Relaxed structures: Ag3Sn with Cu on 9 of 18 Ag sites and Al on 3 of 6 Sn sites

The cell and atoms relaxed within their starting symmetry. The learned potential PET-MAD chose the sites of any additives.

The crystal (Ag9Al3Cu9Sn3), relaxed in r2SCAN:
24
Lattice="6.6336 -0.0737 -0.0926 2.9771 6.4707 -0.143 0.4035 1.3447 8.5947" pbc="T T T"
Ag 4.219 4.767 0.193
Ag 2.091 2.902 0.332
Sn 5.951 2.664 1.06
Ag 3.826 0.802 1.176
Sn 8.677 5.161 1.922
Ag 1.135 0.749 2.009
Ag 5.865 5.077 2.576
Cu 3.746 3.157 2.678
Cu 7.776 3 3.323
Cu 5.504 1.205 3.383
Al 2.944 1.082 3.992
Cu 3.744 5.629 4.058
Cu 7.782 5.477 4.429
Al 5.53 3.426 4.601
Cu 2.991 3.443 5.051
Cu 0.663 1.45 5.261
Cu 5.57 5.864 5.709
Cu 4.797 1.218 5.785
Ag 7.438 3.833 6.425
Al 2.929 5.785 6.408
Sn 2.579 1.77 7.226
Ag 4.684 3.733 7.154
Ag 6.452 1.576 7.933
Ag 7.322 6.191 7.909
